Relaxed structures: NiBi

Films of NiBi with (100) faces were cut to different thicknesses. Each has the bulk's composition, and bare surfaces. The in-plane lattice was held at the bulk's, and all atoms relaxed.

NiBi (Cmcm), relaxed in r2SCAN+rVV10:
{"group": "Cmcm", "cell": {"a": 3.709, "b": 9.973, "c": 3.979}, "sites": [["Bi", "4c", 0, 0.3604, 0.75], ["Ni", "4c", 0, 0.0766, 0.75]]}

The (100) surface of NiBi (Cmcm), 3.7 Å film, relaxed in r2SCAN:
8
Lattice="4 0 0 0 10.0157 0 0 0 14.8442" pbc="T T F"
Bi 3 1.9 6.274
Bi 1 8.116 6.274
Ni 1 0.658 7.423
Ni 3 4.349 7.421
Ni 1 5.666 7.421
Ni 3 9.357 7.423
Bi 1 3.108 8.57
Bi 3 6.908 8.57

The (100) surface of NiBi (Cmcm), 3.7 Å film, relaxed in PBEsol:
8
Lattice="3.9726 0 0 0 9.9521 0 0 0 14.8442" pbc="T T F"
Bi 2.979 1.88 6.282
Bi 0.993 8.072 6.282
Ni 0.993 0.652 7.444
Ni 2.979 4.324 7.4
Ni 0.993 5.628 7.4
Ni 2.979 9.3 7.444
Bi 0.993 3.096 8.562
Bi 2.979 6.856 8.562

The (100) surface of NiBi (Cmcm), 3.7 Å film, relaxed in r2SCAN+rVV10:
8
Lattice="3.9819 0 0 0 9.9705 0 0 0 14.8442" pbc="T T F"
Bi 2.986 1.894 6.272
Bi 0.995 8.076 6.272
Ni 0.995 0.654 7.43
Ni 2.986 4.331 7.414
Ni 0.995 5.639 7.414
Ni 2.986 9.317 7.43
Bi 0.995 3.091 8.573
Bi 2.986 6.879 8.573

The (100) surface of NiBi (Cmcm), 5.5 Å film, relaxed in r2SCAN:
12
Lattice="4 0 0 0 10.0157 0 0 0 16.6885" pbc="T T F"
Bi 3 1.364 6.55
Bi 1 8.651 6.55
Ni 3 4.253 6.868
Ni 1 5.763 6.868
Ni 1 0.794 8.344
Bi 1 3.485 8.344
Bi 3 6.531 8.344
Ni 3 9.222 8.344
Ni 3 4.253 9.821
Ni 1 5.763 9.821
Bi 3 1.364 10.138
Bi 1 8.651 10.138

The (100) surface of NiBi (Cmcm), 5.5 Å film, relaxed in PBEsol:
12
Lattice="3.9726 0 0 0 9.9521 0 0 0 16.6885" pbc="T T F"
Bi 2.979 1.37 6.565
Bi 0.993 8.582 6.565
Ni 2.979 4.231 6.842
Ni 0.993 5.722 6.842
Ni 0.993 0.78 8.344
Bi 0.993 3.471 8.344
Bi 2.979 6.481 8.344
Ni 2.979 9.172 8.344
Ni 2.979 4.231 9.846
Ni 0.993 5.722 9.846
Bi 2.979 1.37 10.123
Bi 0.993 8.582 10.123

The (100) surface of NiBi (Cmcm), 5.5 Å film, relaxed in r2SCAN+rVV10:
12
Lattice="3.9819 0 0 0 9.9705 0 0 0 16.6885" pbc="T T F"
Bi 2.986 1.363 6.549
Bi 0.995 8.608 6.549
Ni 2.986 4.232 6.863
Ni 0.995 5.738 6.863
Ni 0.995 0.79 8.344
Bi 0.995 3.469 8.344
Bi 2.986 6.502 8.344
Ni 2.986 9.18 8.344
Ni 2.986 4.232 9.826
Ni 0.995 5.738 9.826
Bi 2.986 1.363 10.14
Bi 0.995 8.608 10.14

The (100) surface of NiBi (Cmcm), 7.4 Å film, relaxed in r2SCAN:
16
Lattice="4 0 0 0 10.0157 0 0 0 18.5327" pbc="T T F"
Bi 3 1.495 6.464
Bi 1 8.521 6.464
Ni 3 4.236 6.838
Ni 1 5.78 6.838
Ni 1 0.777 8.138
Ni 3 9.239 8.138
Bi 1 3.547 8.332
Bi 3 6.468 8.332
Bi 3 1.461 10.2
Bi 1 8.555 10.2
Ni 3 4.231 10.395
Ni 1 5.785 10.395
Ni 1 0.772 11.694
Ni 3 9.244 11.694
Bi 1 3.513 12.069
Bi 3 6.503 12.069

The (100) surface of NiBi (Cmcm), 7.4 Å film, relaxed in PBEsol:
16
Lattice="3.9726 0 0 0 9.9521 0 0 0 18.5327" pbc="T T F"
Bi 2.979 1.435 6.519
Bi 0.993 8.517 6.519
Ni 2.979 4.209 6.843
Ni 0.993 5.743 6.843
Ni 0.993 0.772 8.241
Ni 2.979 9.18 8.241
Bi 0.993 3.525 8.356
Bi 2.979 6.427 8.356
Bi 2.979 1.451 10.177
Bi 0.993 8.501 10.177
Ni 2.979 4.204 10.292
Ni 0.993 5.748 10.292
Ni 0.993 0.767 11.69
Ni 2.979 9.185 11.69
Bi 0.993 3.541 12.014
Bi 2.979 6.411 12.014

The (100) surface of NiBi (Cmcm), 7.4 Å film, relaxed in r2SCAN+rVV10:
16
Lattice="3.9819 0 0 0 9.9705 0 0 0 18.5327" pbc="T T F"
Bi 2.986 1.473 6.478
Bi 0.995 8.497 6.478
Ni 2.986 4.214 6.841
Ni 0.995 5.756 6.841
Ni 0.995 0.776 8.173
Ni 2.986 9.194 8.173
Bi 0.995 3.532 8.343
Bi 2.986 6.439 8.343
Bi 2.986 1.453 10.19
Bi 0.995 8.517 10.19
Ni 2.986 4.209 10.36
Ni 0.995 5.761 10.36
Ni 0.995 0.771 11.692
Ni 2.986 9.199 11.692
Bi 0.995 3.512 12.055
Bi 2.986 6.459 12.055

The (100) surface of NiBi (Cmcm), 9.2 Å film, relaxed in r2SCAN:
20
Lattice="4 0 0 0 10.0157 0 0 0 20.377" pbc="T T F"
Bi 3 1.502 6.407
Bi 1 8.514 6.407
Ni 3 4.275 6.928
Ni 1 5.741 6.928
Ni 1 0.75 8.099
Ni 3 9.266 8.099
Bi 1 3.446 8.351
Bi 3 6.569 8.351
Bi 3 1.256 10.188
Ni 3 4.299 10.188
Ni 1 5.717 10.188
Bi 1 8.759 10.188
Bi 1 3.446 12.026
Bi 3 6.569 12.026
Ni 1 0.75 12.278
Ni 3 9.266 12.278
Ni 3 4.275 13.449
Ni 1 5.741 13.449
Bi 3 1.502 13.97
Bi 1 8.514 13.97

The (100) surface of NiBi (Cmcm), 9.2 Å film, relaxed in PBEsol:
20
Lattice="3.9726 0 0 0 9.9521 0 0 0 20.377" pbc="T T F"
Bi 2.979 1.471 6.447
Bi 0.993 8.481 6.447
Ni 2.979 4.249 6.918
Ni 0.993 5.703 6.918
Ni 0.993 0.744 8.156
Ni 2.979 9.208 8.156
Bi 0.993 3.436 8.37
Bi 2.979 6.516 8.37
Bi 2.979 1.287 10.188
Ni 2.979 4.25 10.188
Ni 0.993 5.702 10.188
Bi 0.993 8.665 10.188
Bi 0.993 3.436 12.007
Bi 2.979 6.516 12.007
Ni 0.993 0.744 12.221
Ni 2.979 9.208 12.221
Ni 2.979 4.249 13.459
Ni 0.993 5.703 13.459
Bi 2.979 1.471 13.93
Bi 0.993 8.481 13.93

The (100) surface of NiBi (Cmcm), 9.2 Å film, relaxed in r2SCAN+rVV10:
20
Lattice="3.9819 0 0 0 9.9705 0 0 0 20.377" pbc="T T F"
Bi 2.986 1.493 6.42
Bi 0.995 8.478 6.42
Ni 2.986 4.255 6.929
Ni 0.995 5.716 6.929
Ni 0.995 0.748 8.119
Ni 2.986 9.222 8.119
Bi 0.995 3.434 8.362
Bi 2.986 6.537 8.362
Bi 2.986 1.263 10.188
Ni 2.986 4.269 10.188
Ni 0.995 5.701 10.188
Bi 0.995 8.708 10.188
Bi 0.995 3.434 12.015
Bi 2.986 6.537 12.015
Ni 0.995 0.748 12.257
Ni 2.986 9.222 12.257
Ni 2.986 4.255 13.448
Ni 0.995 5.716 13.448
Bi 2.986 1.493 13.957
Bi 0.995 8.478 13.957
